Relaxed surfaces of Ni2V4O9 (Cc)

Miller indices refer to the conventional cell with roughly a = 9.7 Å, b = 5.1 Å, c = 12.6 Å, beta = 94.3°. A slab's termination, or an adsorbate's site, needn't be the most stable one. Unless it was free, the lattice is the bulk crystal's, which may come from another functional.

A (010) slab with CH3 added as an adsorbate (1 C, 3 H, 12 Ni, 54 O and 24 V atoms, net moment 13 μB), relaxed in r2SCAN+U with the first 30 atoms held:
94
Lattice="9.6066 0 0 -0.929 12.3371 0 0 0 21.5506" pbc="T T F"
O 7.734 6.613 6.034
O 6.044 1.403 6.225
O 8.688 9.679 6.237
O 4.31 10.541 6.189
O 1.622 2.545 6.29
O 7.089 3.78 6.329
O 2.514 5.312 6.292
O 3.345 7.869 6.35
O 0 12.122 6.399
V 8.011 5.194 6.854
V 1.464 4.103 7.031
Ni 7.407 8.3 7.012
V 4.52 9.108 7.026
Ni 3.938 12.277 7.047
V 2.02 0.898 7.138
Ni 7.831 2.081 7.11
V 5.343 2.748 7.109
Ni 4.257 6.189 7.075
V 1.742 7.012 7.11
V 0.681 10.29 7.089
V 7.723 11.075 7.167
O 0.283 5.69 7.452
O 3.816 1.681 7.565
O 5.639 7.465 7.711
O 2.109 11.548 7.726
O 4.751 4.407 7.824
O 6.355 9.943 7.768
O 9.257 3.239 7.899
O 8.19 0.395 8.02
O 1.163 8.658 7.968
O 6.449 2.457 8.62
O 7.391 5.333 8.641
O 2.936 6.577 8.613
O -0.569 10.642 8.607
O 1.283 1.217 8.786
O 2.034 3.798 8.79
O 8.226 7.916 8.775
O 3.911 9.498 8.769
O 4.674 11.984 8.873
Ni 9.107 6.154 9.412
V 6.475 7.011 9.434
Ni 3.041 2.073 9.459
V 0.312 2.871 9.463
V 6.049 4.152 9.455
V 3.417 4.987 9.527
V 2.959 11.157 9.509
V 6.955 0.818 9.633
Ni 2.589 8.24 9.613
V -0.153 9.044 9.597
V 5.594 10.295 9.576
Ni 8.639 12.311 9.647
O 5.125 5.799 10.181
O 8.685 1.733 10.28
O 4.385 3.333 10.278
O 0.834 7.397 10.281
O 1.575 9.958 10.274
O 3.385 0.402 10.442
O -0.1 4.473 10.449
O 6.938 11.483 10.421
O 5.943 8.61 10.49
O 7.756 6.551 11.016
O 1.621 2.485 11.08
O 4.276 10.621 11.149
O 8.761 9.428 11.153
O 6.819 3.772 11.28
O 2.57 5.365 11.319
O 6.101 1.304 11.361
O 3.366 7.805 11.647
O -0.189 11.851 11.622
V 2.199 0.839 11.935
V 8.186 4.895 11.875
V 1.561 7.072 11.935
Ni 7.347 8.232 11.901
Ni 4.705 0.022 11.972
Ni 7.873 2.121 12.041
V 4.983 2.92 12.017
V 1.149 4.118 11.965
Ni 4.39 6.053 12.008
V 0.987 10.272 12.022
V 4.809 9.056 12.054
V 7.531 11.314 12.201
O 3.791 1.695 12.703
O 0.494 5.942 12.688
O 9.146 3.501 12.817
O 1.12 8.72 12.781
O 6.567 9.904 12.778
O 2.061 11.465 12.763
O 4.788 4.337 12.898
O 5.718 7.366 12.905
O 8.191 0.401 13.006
C 5.905 7.197 14.31
H 6.577 6.355 14.502
H 6.335 8.105 14.741
H 4.955 6.983 14.808

A (010) slab with CH3 added as an adsorbate (1 C, 3 H, 12 Ni, 54 O and 24 V atoms, net moment 13 μB), relaxed in r2SCAN+U with the first 30 atoms held:
94
Lattice="9.6066 0 0 -0.929 12.3371 0 0 0 21.5506" pbc="T T F"
O 7.734 6.613 6.034
O 6.044 1.403 6.225
O 8.688 9.679 6.237
O 4.31 10.541 6.189
O 1.622 2.545 6.29
O 7.089 3.78 6.329
O 2.514 5.312 6.292
O 3.345 7.869 6.35
O 0 12.122 6.399
V 8.011 5.194 6.854
V 1.464 4.103 7.031
Ni 7.407 8.3 7.012
V 4.52 9.108 7.026
Ni 3.938 12.277 7.047
V 2.02 0.898 7.138
Ni 7.831 2.081 7.11
V 5.343 2.748 7.109
Ni 4.257 6.189 7.075
V 1.742 7.012 7.11
V 0.681 10.29 7.089
V 7.723 11.075 7.167
O 0.283 5.69 7.452
O 3.816 1.681 7.565
O 5.639 7.465 7.711
O 2.109 11.548 7.726
O 4.751 4.407 7.824
O 6.355 9.943 7.768
O 9.257 3.239 7.899
O 8.19 0.395 8.02
O 1.163 8.658 7.968
O 6.45 2.458 8.619
O 2.94 6.565 8.598
O -0.565 10.636 8.606
O 7.408 5.316 8.651
O 1.287 1.223 8.79
O 2.032 3.803 8.797
O 8.21 7.897 8.784
O 3.919 9.503 8.774
O 4.655 11.97 8.873
Ni 9.125 6.137 9.406
V 6.491 6.999 9.402
Ni 3.046 2.074 9.465
V 0.308 2.864 9.466
V 6.066 4.146 9.485
V 3.436 4.989 9.508
V 2.938 11.147 9.523
V 6.947 0.811 9.614
Ni 2.566 8.231 9.586
V -0.142 9.022 9.613
V 5.574 10.314 9.591
Ni 8.643 12.304 9.641
O 5.139 5.81 10.177
O 0.807 7.393 10.242
O 8.679 1.731 10.271
O 4.394 3.344 10.282
O 1.565 9.967 10.285
O 3.392 0.402 10.448
O 5.976 8.624 10.437
O 6.925 11.485 10.406
O -0.113 4.451 10.487
O 1.608 2.485 11.098
O 7.706 6.576 11.053
O 8.776 9.413 11.165
O 4.284 10.583 11.235
O 6.062 1.294 11.296
O 6.847 3.79 11.344
O 2.581 5.366 11.303
O 3.345 7.864 11.439
O -0.202 11.879 11.602
V 2.188 0.842 11.931
V 1.228 4.205 11.921
V 8.223 5.015 11.911
V 4.826 8.904 11.919
Ni 4.702 0.022 11.975
Ni 7.777 2.082 11.992
V 4.966 2.961 12.041
Ni 4.396 6.135 11.998
V 1.515 7.084 11.981
Ni 7.335 8.279 11.962
V 0.974 10.271 12.046
V 7.53 11.376 12.198
O 3.808 1.724 12.702
O 0.378 5.778 12.741
O 6.645 9.969 12.748
O 5.559 7.593 12.84
O 1.123 8.75 12.836
O 2.031 11.5 12.77
O 9.123 3.351 12.875
O 4.751 4.4 12.875
O 8.147 0.458 13.031
C 9.172 3.256 14.3
H 0.061 2.327 14.591
H 8.162 3.246 14.721
H 0.104 4.113 14.713

A (010) slab with CH3 added as an adsorbate (1 C, 3 H, 12 Ni, 54 O and 24 V atoms, net moment 13 μB), relaxed in r2SCAN+U with the first 30 atoms held:
94
Lattice="9.6066 0 0 -0.929 12.3371 0 0 0 21.5506" pbc="T T F"
O 7.734 6.613 6.034
O 6.044 1.403 6.225
O 8.688 9.679 6.237
O 4.31 10.541 6.189
O 1.622 2.545 6.29
O 7.089 3.78 6.329
O 2.514 5.312 6.292
O 3.345 7.869 6.35
O 0 12.122 6.399
V 8.011 5.194 6.854
V 1.464 4.103 7.031
Ni 7.407 8.3 7.012
V 4.52 9.108 7.026
Ni 3.938 12.277 7.047
V 2.02 0.898 7.138
Ni 7.831 2.081 7.11
V 5.343 2.748 7.109
Ni 4.257 6.189 7.075
V 1.742 7.012 7.11
V 0.681 10.29 7.089
V 7.723 11.075 7.167
O 0.283 5.69 7.452
O 3.816 1.681 7.565
O 5.639 7.465 7.711
O 2.109 11.548 7.726
O 4.751 4.407 7.824
O 6.355 9.943 7.768
O 9.257 3.239 7.899
O 8.19 0.395 8.02
O 1.163 8.658 7.968
O 6.45 2.452 8.62
O 7.412 5.307 8.649
O 2.932 6.56 8.61
O -0.549 10.682 8.592
O 1.3 1.224 8.794
O 2.04 3.793 8.797
O 8.172 7.892 8.802
O 3.913 9.494 8.779
O 4.665 11.971 8.878
Ni 9.113 6.143 9.426
V 6.504 6.989 9.414
Ni 3.056 2.065 9.473
V 0.322 2.867 9.451
V 6.053 4.147 9.454
V 3.423 4.983 9.537
V 2.935 11.148 9.519
V 6.962 0.806 9.625
Ni 2.558 8.228 9.589
V -0.131 9.02 9.578
V 5.565 10.296 9.578
Ni 8.661 12.311 9.628
O 5.136 5.799 10.181
O 8.703 1.718 10.268
O 4.399 3.33 10.288
O 0.821 7.361 10.318
O 1.585 9.963 10.298
O 6.91 11.454 10.403
O 3.444 0.403 10.465
O -0.094 4.456 10.457
O 6.011 8.625 10.457
O 1.649 2.462 11.112
O 7.728 6.561 11.057
O 6.832 3.775 11.279
O 8.793 9.53 11.344
O 4.312 10.553 11.254
O 6.141 1.283 11.35
O 2.583 5.351 11.355
O 3.366 7.815 11.449
O -0.122 11.89 11.626
V 8.205 4.911 11.897
V 1.552 7.018 11.947
V 4.834 8.859 11.905
Ni 4.768 0 11.978
V 2.268 0.837 11.974
Ni 7.881 2.148 12.002
V 5.018 2.939 12.025
V 1.15 4.092 11.972
Ni 4.423 6.087 12.014
Ni 7.401 8.254 11.978
V 7.723 11.153 12.038
V 1.043 10.206 12.076
O 3.878 1.68 12.728
O 0.436 5.908 12.667
O 9.148 3.48 12.829
O 1.246 8.649 12.823
O 6.715 10.008 12.81
O 2.064 11.46 12.785
O 4.811 4.363 12.884
O 5.588 7.595 12.851
O 8.32 0.467 12.993
H 0.464 1.077 13.951
C 9.108 0.586 14.162
H 8.377 11.939 14.606
H 8.591 1.195 14.906

A (010) slab with CH3 added as an adsorbate (1 C, 3 H, 12 Ni, 54 O and 24 V atoms, net moment 13 μB), relaxed in r2SCAN+U with the first 30 atoms held:
94
Lattice="9.6066 0 0 -0.929 12.3371 0 0 0 21.5506" pbc="T T F"
O 7.734 6.613 6.034
O 6.044 1.403 6.225
O 8.688 9.679 6.237
O 4.31 10.541 6.189
O 1.622 2.545 6.29
O 7.089 3.78 6.329
O 2.514 5.312 6.292
O 3.345 7.869 6.35
O 0 12.122 6.399
V 8.011 5.194 6.854
V 1.464 4.103 7.031
Ni 7.407 8.3 7.012
V 4.52 9.108 7.026
Ni 3.938 12.277 7.047
V 2.02 0.898 7.138
Ni 7.831 2.081 7.11
V 5.343 2.748 7.109
Ni 4.257 6.189 7.075
V 1.742 7.012 7.11
V 0.681 10.29 7.089
V 7.723 11.075 7.167
O 0.283 5.69 7.452
O 3.816 1.681 7.565
O 5.639 7.465 7.711
O 2.109 11.548 7.726
O 4.751 4.407 7.824
O 6.355 9.943 7.768
O 9.257 3.239 7.899
O 8.19 0.395 8.02
O 1.163 8.658 7.968
O 6.455 2.452 8.617
O 7.395 5.313 8.645
O 2.935 6.57 8.607
O -0.57 10.642 8.604
O 1.291 1.22 8.789
O 2.029 3.801 8.791
O 8.224 7.902 8.773
O 3.92 9.51 8.775
O 4.664 11.975 8.876
Ni 9.105 6.14 9.408
V 6.492 6.988 9.417
Ni 3.061 2.084 9.461
V 0.317 2.875 9.46
V 6.032 4.137 9.475
V 3.422 4.978 9.537
V 2.95 11.163 9.523
V 6.965 0.815 9.62
Ni 2.577 8.244 9.583
V -0.151 9.038 9.585
V 5.579 10.316 9.592
Ni 8.649 12.312 9.645
O 5.135 5.818 10.179
O 8.69 1.734 10.278
O 4.38 3.356 10.269
O 0.822 7.385 10.266
O 1.568 9.975 10.261
O 5.982 8.626 10.435
O 6.937 11.486 10.406
O 3.404 0.411 10.46
O -0.103 4.475 10.453
O 7.726 6.566 11.039
O 1.622 2.492 11.086
O 8.791 9.404 11.147
O 4.287 10.587 11.233
O 6.109 1.271 11.329
O 6.817 3.782 11.314
O 2.583 5.377 11.341
O 3.341 7.871 11.476
O -0.187 11.855 11.61
V 8.195 4.911 11.894
V 1.547 7.074 11.917
Ni 7.364 8.256 11.939
V 4.873 8.929 11.939
Ni 4.705 0.016 11.994
V 2.203 0.854 11.951
Ni 7.893 2.128 12.04
V 5.051 2.829 12.032
V 1.153 4.123 11.963
Ni 4.382 6.157 11.988
V 0.993 10.27 12.021
V 7.546 11.371 12.198
O 0.468 5.954 12.662
O 6.633 9.954 12.726
O 3.767 1.685 12.754
O 9.158 3.51 12.823
O 5.564 7.589 12.846
O 1.143 8.709 12.771
O 2.045 11.465 12.768
O 8.2 0.452 13.03
O 4.842 4.525 13.011
H 6.601 5.292 13.837
C 5.728 4.67 14.101
H 6.092 3.698 14.458
H 5.239 5.174 14.94

A (010) slab with CH3 added as an adsorbate (1 C, 3 H, 12 Ni, 54 O and 24 V atoms, net moment 13 μB), relaxed in r2SCAN+U with the first 30 atoms held:
94
Lattice="9.6066 0 0 -0.929 12.3371 0 0 0 21.5506" pbc="T T F"
O 7.734 6.613 6.034
O 6.044 1.403 6.225
O 8.688 9.679 6.237
O 4.31 10.541 6.189
O 1.622 2.545 6.29
O 7.089 3.78 6.329
O 2.514 5.312 6.292
O 3.345 7.869 6.35
O 0 12.122 6.399
V 8.011 5.194 6.854
V 1.464 4.103 7.031
Ni 7.407 8.3 7.012
V 4.52 9.108 7.026
Ni 3.938 12.277 7.047
V 2.02 0.898 7.138
Ni 7.831 2.081 7.11
V 5.343 2.748 7.109
Ni 4.257 6.189 7.075
V 1.742 7.012 7.11
V 0.681 10.29 7.089
V 7.723 11.075 7.167
O 0.283 5.69 7.452
O 3.816 1.681 7.565
O 5.639 7.465 7.711
O 2.109 11.548 7.726
O 4.751 4.407 7.824
O 6.355 9.943 7.768
O 9.257 3.239 7.899
O 8.19 0.395 8.02
O 1.163 8.658 7.968
O 6.448 2.461 8.62
O 2.939 6.561 8.599
O -0.56 10.653 8.616
O 7.418 5.318 8.655
O 1.289 1.229 8.788
O 2.037 3.802 8.799
O 8.199 7.897 8.804
O 3.923 9.508 8.768
O 4.657 11.975 8.875
Ni 9.115 6.165 9.416
V 6.5 7.012 9.399
Ni 3.052 2.069 9.465
V 0.308 2.865 9.457
V 6.064 4.155 9.48
V 3.44 4.99 9.514
V 2.935 11.145 9.514
V 6.945 0.812 9.614
Ni 2.565 8.242 9.57
V -0.119 9.073 9.643
V 5.574 10.314 9.592
Ni 8.639 12.315 9.636
O 5.143 5.805 10.179
O 8.678 1.741 10.268
O 4.395 3.34 10.285
O 0.847 7.403 10.301
O 1.59 9.994 10.26
O 5.97 8.625 10.443
O 6.918 11.485 10.408
O 3.403 0.401 10.451
O -0.105 4.453 10.488
O 1.613 2.479 11.102
O 7.711 6.579 11.068
O 4.277 10.582 11.234
O 6.07 1.295 11.31
O 6.85 3.79 11.346
O 2.583 5.38 11.328
O 8.771 9.396 11.269
O 3.341 7.849 11.407
O -0.219 11.899 11.544
V 2.186 0.812 11.939
V 1.257 4.17 11.899
V 8.204 5.004 11.893
V 4.801 8.897 11.908
Ni 4.701 0.014 11.972
Ni 7.789 2.087 11.994
V 4.962 2.951 12.045
Ni 4.389 6.136 12
V 1.482 7.11 12.004
Ni 7.314 8.287 11.987
V 0.897 10.277 12.014
V 7.521 11.366 12.198
O 3.806 1.712 12.704
O 0.412 5.819 12.684
O 1.236 8.606 12.835
O 6.606 9.988 12.762
O 1.979 11.478 12.767
O 9.148 3.389 12.881
O 4.749 4.392 12.876
O 5.534 7.598 12.851
O 8.176 0.463 13.027
C 9.19 3.297 14.31
H 0.153 2.415 14.61
H 8.178 3.194 14.71
H 0.038 4.2 14.727

A (010) slab with CH3 added as an adsorbate (1 C, 3 H, 12 Ni, 54 O and 24 V atoms, net moment 13 μB), relaxed in r2SCAN+U with the first 30 atoms held:
94
Lattice="9.6066 0 0 -0.929 12.3371 0 0 0 21.5506" pbc="T T F"
O 7.734 6.613 6.034
O 6.044 1.403 6.225
O 8.688 9.679 6.237
O 4.31 10.541 6.189
O 1.622 2.545 6.29
O 7.089 3.78 6.329
O 2.514 5.312 6.292
O 3.345 7.869 6.35
O 0 12.122 6.399
V 8.011 5.194 6.854
V 1.464 4.103 7.031
Ni 7.407 8.3 7.012
V 4.52 9.108 7.026
Ni 3.938 12.277 7.047
V 2.02 0.898 7.138
Ni 7.831 2.081 7.11
V 5.343 2.748 7.109
Ni 4.257 6.189 7.075
V 1.742 7.012 7.11
V 0.681 10.29 7.089
V 7.723 11.075 7.167
O 0.283 5.69 7.452
O 3.816 1.681 7.565
O 5.639 7.465 7.711
O 2.109 11.548 7.726
O 4.751 4.407 7.824
O 6.355 9.943 7.768
O 9.257 3.239 7.899
O 8.19 0.395 8.02
O 1.163 8.658 7.968
O 6.449 2.457 8.62
O 7.391 5.334 8.641
O 2.936 6.577 8.613
O -0.57 10.642 8.607
O 1.283 1.217 8.786
O 2.034 3.798 8.79
O 8.226 7.916 8.775
O 3.91 9.497 8.769
O 4.675 11.983 8.872
Ni 9.107 6.154 9.412
V 6.475 7.011 9.435
Ni 3.041 2.073 9.458
V 0.313 2.87 9.463
V 6.049 4.152 9.454
V 3.417 4.987 9.527
V 2.959 11.157 9.508
V 6.954 0.818 9.632
Ni 2.587 8.24 9.61
V -0.154 9.044 9.598
V 5.596 10.294 9.575
Ni 8.639 12.311 9.647
O 5.125 5.8 10.182
O 8.685 1.732 10.28
O 4.385 3.333 10.277
O 0.832 7.398 10.283
O 1.573 9.958 10.274
O 3.384 0.402 10.441
O -0.099 4.473 10.448
O 6.938 11.482 10.421
O 5.947 8.61 10.492
O 7.755 6.55 11.015
O 1.621 2.485 11.08
O 4.276 10.622 11.146
O 8.758 9.427 11.153
O 6.818 3.772 11.281
O 2.569 5.365 11.319
O 6.1 1.303 11.36
O 3.364 7.807 11.647
O -0.191 11.85 11.625
V 2.199 0.838 11.934
V 8.188 4.895 11.873
V 1.559 7.071 11.936
Ni 7.347 8.23 11.906
Ni 4.706 0.022 11.97
Ni 7.872 2.12 12.04
V 4.982 2.921 12.016
V 1.149 4.117 11.966
Ni 4.387 6.055 12.009
V 0.984 10.271 12.021
V 4.806 9.055 12.051
V 7.528 11.314 12.202
O 3.79 1.693 12.702
O 0.49 5.94 12.687
O 9.145 3.499 12.817
O 1.116 8.72 12.781
O 6.565 9.904 12.778
O 2.061 11.464 12.76
O 4.784 4.336 12.898
O 5.713 7.369 12.911
O 8.186 0.401 13.007
C 5.844 7.228 14.326
H 6.397 6.316 14.563
H 6.37 8.091 14.741
H 4.86 7.156 14.802

A (010) slab (12 Ni, 54 O and 24 V atoms, net moment 12 μB), relaxed in r2SCAN+U with the first 30 atoms held:
90
Lattice="9.6066 0 0 -0.929 12.3371 0 0 0 21.5506" pbc="T T F"
O 7.734 6.613 6.034
O 6.044 1.403 6.225
O 8.688 9.679 6.237
O 4.31 10.541 6.189
O 1.622 2.545 6.29
O 7.089 3.78 6.329
O 2.514 5.312 6.292
O 3.345 7.869 6.35
O 0 12.122 6.399
V 8.011 5.194 6.854
V 1.464 4.103 7.031
Ni 7.407 8.3 7.012
V 4.52 9.108 7.026
Ni 3.938 12.277 7.047
V 2.02 0.898 7.138
Ni 7.831 2.081 7.11
V 5.343 2.748 7.109
Ni 4.257 6.189 7.075
V 1.742 7.012 7.11
V 0.681 10.29 7.089
V 7.723 11.075 7.167
O 0.283 5.69 7.452
O 3.816 1.681 7.565
O 5.639 7.465 7.711
O 2.109 11.548 7.726
O 4.751 4.407 7.824
O 6.355 9.943 7.768
O 9.257 3.239 7.899
O 8.19 0.395 8.02
O 1.163 8.658 7.968
O 6.449 2.454 8.62
O 7.4 5.317 8.644
O 2.936 6.572 8.605
O -0.57 10.641 8.604
O 1.288 1.219 8.787
O 2.035 3.801 8.791
O 8.224 7.904 8.773
O 3.922 9.507 8.775
O 4.666 11.975 8.879
Ni 9.109 6.143 9.41
V 6.493 6.987 9.418
Ni 3.045 2.074 9.462
V 0.313 2.871 9.463
V 6.046 4.145 9.46
V 3.417 4.989 9.532
V 2.952 11.158 9.521
V 6.957 0.82 9.636
Ni 2.58 8.242 9.592
V -0.151 9.04 9.588
V 5.583 10.313 9.595
Ni 8.644 12.312 9.643
O 5.13 5.807 10.175
O 8.688 1.736 10.28
O 4.386 3.338 10.278
O 0.823 7.388 10.265
O 1.57 9.97 10.261
O 3.401 0.404 10.448
O -0.106 4.472 10.449
O 5.984 8.622 10.433
O 6.935 11.486 10.409
O 7.726 6.564 11.032
O 1.627 2.489 11.085
O 8.793 9.409 11.151
O 4.288 10.575 11.23
O 6.103 1.297 11.342
O 6.819 3.776 11.287
O 2.573 5.379 11.325
O 3.348 7.848 11.49
O -0.183 11.86 11.599
V 2.206 0.843 11.944
V 8.188 4.907 11.887
V 1.555 7.068 11.914
Ni 7.369 8.251 11.941
V 4.878 8.915 11.945
Ni 4.722 0.02 11.978
Ni 7.872 2.133 12.041
V 4.984 2.939 12.028
V 1.147 4.122 11.964
Ni 4.4 6.109 12.007
V 0.998 10.272 12.021
V 7.546 11.362 12.198
O 3.81 1.7 12.703
O 0.466 5.953 12.654
O 6.625 9.947 12.722
O 9.153 3.51 12.816
O 5.576 7.572 12.829
O 1.153 8.714 12.764
O 2.048 11.48 12.761
O 4.774 4.372 12.866
O 8.2 0.446 13.018
